Relaxed structures: GeBi2Te4 on MoSe2

In the stack, the two sheets are strained by up to about 3% to share a cell.

The stack (Bi8Ge4Mo7Se14Te16), relaxed in r2SCAN+rVV10:
49
Lattice="8.698 0 0 4.349 7.5327 0 0 0 31.9013" pbc="T T F"
Se 3.727 0.715 6.991
Se 9.316 1.794 6.993
Se 6.214 2.868 6.991
Se 3.106 3.947 6.989
Se 8.698 5.022 6.996
Se 5.593 6.1 6.993
Se 11.184 7.173 6.995
Mo 0 0 8.664
Mo 5.591 1.073 8.658
Mo 2.483 2.153 8.653
Mo 8.076 3.229 8.662
Mo 4.974 4.305 8.654
Mo 10.562 5.382 8.66
Mo 7.455 6.456 8.661
Se 3.721 0.722 10.32
Se 9.32 1.798 10.33
Se 6.209 2.863 10.323
Se 3.113 3.945 10.312
Se 8.699 5.022 10.333
Se 5.593 6.096 10.331
Se 11.183 7.172 10.334
Te 0.308 0.169 13.903
Te 4.668 0.166 13.909
Te 2.475 3.935 13.917
Te 6.836 3.943 13.906
Bi 4.661 2.681 15.645
Bi 9.009 2.681 15.645
Bi 6.833 6.445 15.643
Bi 11.181 6.45 15.646
Te 2.485 1.427 17.742
Te 6.832 1.425 17.743
Te 4.662 5.191 17.742
Te 9.008 5.192 17.743
Ge 0.311 0.171 19.399
Ge 4.66 0.17 19.398
Ge 2.484 3.936 19.399
Ge 6.834 3.938 19.398
Te 4.658 2.681 21.056
Te 9.008 2.681 21.056
Te 6.833 6.447 21.056
Te 11.182 6.447 21.056
Bi 2.484 1.426 23.159
Bi 6.833 1.425 23.159
Bi 4.659 5.192 23.159
Bi 9.008 5.192 23.159
Te 0.31 0.17 24.89
Te 4.659 0.17 24.89
Te 2.484 3.936 24.89
Te 6.833 3.936 24.89
